Relaxed structures: Fm-3m HfN(100) on F-43m BeSe(100)

5 cells of HfN(100) on 4 of BeSe(100), with [031] along [01-1]; the film is strained by +2.1% and +2.1% in the plane and −0.5% along its normal. The learned potential PET-MAD placed the film on the substrate, for up to three pairs of terminations. DFT then relaxed up to 6 Å on each side of the interface, with the rest of the substrate held and the rest of the film rigid, and the same atoms of each slab alone.

The interface (28 Be, 30 Hf, 30 N and 28 Se atoms), relaxed in r2SCAN+rVV10:
116
Lattice="0 7.291 0 -7.291 0 0 0 0 43.2" pbc="T T F"
Be -5.456 1.825 6.799
Be -1.81 5.47 6.799
Se -1.823 0.169 6.874
Se -1.821 3.479 6.874
Se -5.468 3.814 6.874
Se -5.467 7.125 6.874
Be -7.29 0 8.21
Be -3.644 3.646 8.21
Be 0.001 3.641 8.213
Be -3.645 7.287 8.213
Se -7.284 1.82 9.519
Se -3.651 1.821 9.516
Se -3.639 5.465 9.519
Se -0.005 5.467 9.516
Be -5.468 1.823 10.805
Be -1.823 1.823 10.795
Be -5.468 5.469 10.795
Be -1.822 5.468 10.805
Se -5.468 0 12.079
Se -1.823 0 12.079
Se -5.468 3.646 12.079
Se -1.823 3.646 12.079
Be -3.646 0 13.368
Be 0 0 13.368
Be -3.646 3.646 13.368
Be 0 3.646 13.368
Se -3.646 1.823 14.657
Se 0 1.823 14.657
Se -3.646 5.468 14.657
Se 0 5.468 14.657
Be -5.468 1.823 15.946
Be -1.823 1.823 15.946
Be -5.468 5.468 15.946
Be -1.823 5.468 15.946
Se -5.468 0 17.235
Se -1.823 0 17.235
Se -5.468 3.646 17.235
Se -1.823 3.646 17.235
Be -7.285 0.013 18.521
Be -3.635 0.005 18.514
Be -3.651 3.641 18.51
Be -0.008 3.624 18.529
Se -3.655 1.828 19.82
Se -7.274 5.469 19.762
Se -3.614 5.466 19.773
Se -0.024 1.808 19.882
Be -5.444 5.384 21.024
Be -5.459 1.72 21.136
Be -1.781 5.556 21.065
Be -1.883 1.875 21.18
Se -2.038 0.047 22.447
Se -5.169 3.568 22.353
Se -5.673 7.088 22.397
Se -1.604 3.861 22.45
Be -3.849 6.337 23.337
Be -6.927 4.141 23.434
N -3.825 5.835 24.922
Hf -4.545 3.513 25.134
N -6.78 4.351 25.054
Hf -1.679 5.048 25.145
Hf -6.07 6.658 25.142
Hf -3.008 0.766 25.216
N -5.283 1.45 25.178
N -2.401 2.869 25.209
N -0.878 7.263 25.245
Hf -0.234 2.117 25.259
N -3.085 0.696 27.342
N -4.57 3.617 27.298
Hf -6.749 4.374 27.341
N -1.651 5.062 27.298
Hf -3.826 5.8 27.346
N -5.995 6.543 27.32
Hf -5.274 1.43 27.415
N -0.18 2.167 27.353
Hf -2.389 2.888 27.441
Hf -0.889 7.239 27.446
Hf -3.083 0.692 29.588
Hf -0.179 2.153 29.595
Hf -4.539 3.616 29.571
N -6.719 4.339 29.627
Hf -1.629 5.071 29.575
N -3.821 5.799 29.621
Hf -6 6.528 29.577
N -5.278 1.423 29.658
N -2.348 2.889 29.671
N -0.905 7.255 29.673
N -3.083 0.695 31.846
Hf -5.271 1.424 31.846
N -0.167 2.153 31.846
Hf -2.354 2.882 31.846
N -4.542 3.611 31.846
Hf -6.729 4.341 31.846
N -1.625 5.07 31.846
Hf -3.813 5.799 31.846
N -6 6.528 31.846
Hf -0.896 7.257 31.846
Hf -3.08 0.695 34.084
N -5.268 1.424 34.11
Hf -0.164 2.153 34.084
N -2.351 2.882 34.11
Hf -4.539 3.611 34.084
N -6.726 4.34 34.11
Hf -1.622 5.069 34.084
N -3.809 5.799 34.11
Hf -5.997 6.528 34.084
N -0.893 7.257 34.11
Hf -5.266 1.424 36.226
Hf -2.349 2.882 36.226
Hf -6.724 4.341 36.226
Hf -3.808 5.799 36.226
Hf -0.891 7.257 36.226
N -3.078 0.696 36.408
N -0.161 2.154 36.408
N -4.536 3.612 36.408
N -1.62 5.07 36.408
N -5.994 6.529 36.408

The strained slab of Fm-3m HfN(100) alone (30 Hf and 30 N atoms), relaxed in r2SCAN+rVV10:
60
Lattice="0 7.291 0 -7.291 0 0 0 0 25.6" pbc="T T F"
N -5.272 1.423 7.162
N -2.356 2.881 7.162
N -6.73 4.339 7.162
N -3.814 5.797 7.162
N -0.897 7.255 7.162
Hf -3.085 0.694 7.307
Hf -0.168 2.152 7.307
Hf -4.543 3.61 7.307
Hf -1.627 5.068 7.307
Hf -6.001 6.526 7.307
N -3.085 0.694 9.388
N -0.169 2.152 9.388
N -4.543 3.61 9.388
N -1.627 5.069 9.388
N -6.002 6.527 9.388
Hf -5.273 1.423 9.492
Hf -2.356 2.881 9.492
Hf -6.731 4.34 9.492
Hf -3.814 5.798 9.492
Hf -0.898 7.256 9.492
Hf -3.086 0.695 11.648
Hf -0.169 2.153 11.649
Hf -4.544 3.611 11.649
Hf -1.627 5.069 11.649
Hf -6.002 6.527 11.649
N -5.273 1.424 11.734
N -2.357 2.882 11.734
N -6.731 4.34 11.734
N -3.815 5.798 11.734
N -0.898 7.257 11.734
N -3.086 0.695 13.917
Hf -5.273 1.424 13.917
N -0.169 2.153 13.917
Hf -2.356 2.882 13.917
N -4.544 3.611 13.917
Hf -6.731 4.34 13.917
N -1.627 5.069 13.917
Hf -3.815 5.799 13.917
N -6.002 6.528 13.917
Hf -0.898 7.257 13.917
Hf -3.083 0.695 16.154
N -5.27 1.424 16.181
Hf -0.166 2.153 16.154
N -2.353 2.882 16.181
Hf -4.541 3.611 16.154
N -6.728 4.34 16.181
Hf -1.624 5.069 16.154
N -3.812 5.798 16.181
Hf -5.999 6.527 16.154
N -0.895 7.257 16.181
Hf -5.268 1.424 18.297
Hf -2.352 2.882 18.297
Hf -6.726 4.341 18.297
Hf -3.81 5.799 18.297
Hf -0.893 7.257 18.297
N -3.08 0.696 18.479
N -0.164 2.154 18.479
N -4.538 3.612 18.479
N -1.622 5.07 18.479
N -5.996 6.528 18.479

The interface (28 Be, 30 Hf, 30 N and 28 Se atoms), relaxed in r2SCAN+rVV10:
116
Lattice="0 7.291 0 -7.291 0 0 0 0 46.08" pbc="T T F"
Se -5.472 -0.001 6.895
Se -1.826 3.645 6.895
Be -3.177 3.644 8.443
Be -0.479 3.645 8.445
Be -6.823 7.29 8.443
Be -4.125 7.29 8.445
Se -3.649 1.822 9.601
Se 0 1.821 9.6
Se -3.645 5.466 9.6
Se -0.004 5.468 9.601
Be -5.47 1.847 10.901
Be -1.824 1.795 10.897
Be -5.47 5.441 10.897
Be -1.825 5.493 10.901
Se -1.822 0 12.191
Se -5.468 3.645 12.191
Se -1.822 3.642 12.168
Se -5.468 7.287 12.168
Be -3.646 0 13.459
Be 0 0 13.459
Be -3.646 3.646 13.459
Be 0 3.646 13.459
Se -3.646 1.823 14.748
Se 0 1.823 14.748
Se -3.646 5.468 14.748
Se 0 5.468 14.748
Be -5.468 1.823 16.037
Be -1.823 1.823 16.037
Be -5.468 5.468 16.037
Be -1.823 5.468 16.037
Se -5.468 0 17.325
Se -1.823 0 17.325
Se -5.468 3.646 17.325
Se -1.823 3.646 17.325
Be -3.646 0 18.614
Be 0 0 18.614
Be -3.646 3.646 18.614
Be 0 3.646 18.614
Se -3.643 1.835 19.903
Se -0.007 1.841 19.935
Se -3.643 5.46 19.922
Se -0.007 5.463 19.895
Be -5.448 1.858 21.206
Be -1.85 1.853 21.231
Be -5.49 5.458 21.189
Be -1.808 5.46 21.213
Se -5.509 0.007 22.446
Se -1.876 0 22.493
Se -5.419 3.678 22.556
Se -1.802 3.671 22.586
Be -0.041 0.458 23.538
Be -7.231 3.141 23.633
Be -3.726 6.888 23.588
Be -3.608 4.22 23.712
Se -7.233 1.725 25.195
Se -3.75 5.665 25.293
Hf -6.835 0.808 27.834
Hf -5.354 5.184 27.833
N -0.274 5.898 27.79
Hf -2.477 6.61 27.837
N -4.662 0.102 27.865
N -1.764 1.52 27.88
Hf -3.917 2.257 27.907
N -6.088 3.016 27.875
Hf -0.997 3.696 27.893
N -3.163 4.385 27.916
N -6.838 0.807 29.987
N -3.914 2.255 29.991
N -1 3.716 29.989
N -5.384 5.176 29.974
N -2.458 6.626 29.978
Hf -4.658 0.072 30.109
Hf -1.739 1.506 30.109
Hf -6.098 2.992 30.11
Hf -3.191 4.45 30.115
Hf -0.264 5.915 30.084
Hf -6.834 0.8 32.273
Hf -3.93 2.26 32.283
Hf -1 3.719 32.277
Hf -5.37 5.183 32.274
Hf -2.466 6.638 32.272
N -4.648 0.072 32.361
N -1.728 1.536 32.361
N -6.116 2.99 32.362
N -3.186 4.452 32.363
N -0.275 5.905 32.351
Hf -4.649 0.075 34.546
N -6.836 0.804 34.546
Hf -1.733 1.533 34.546
N -3.92 2.262 34.546
Hf -6.107 2.991 34.546
N -1.004 3.72 34.546
Hf -3.191 4.449 34.546
N -5.378 5.178 34.546
Hf -0.275 5.907 34.546
N -2.462 6.637 34.546
N -4.646 0.074 36.81
Hf -6.834 0.804 36.784
N -1.73 1.533 36.81
Hf -3.917 2.262 36.784
N -6.104 2.991 36.81
Hf -1.001 3.72 36.784
N -3.188 4.449 36.81
Hf -5.375 5.178 36.784
N -0.272 5.907 36.81
Hf -2.459 6.636 36.784
Hf -4.644 0.075 38.927
Hf -1.728 1.533 38.927
Hf -6.103 2.991 38.927
Hf -3.186 4.449 38.927
Hf -0.27 5.908 38.927
N -6.831 0.804 39.108
N -3.914 2.263 39.108
N -0.998 3.721 39.108
N -5.373 5.179 39.108
N -2.456 6.637 39.108
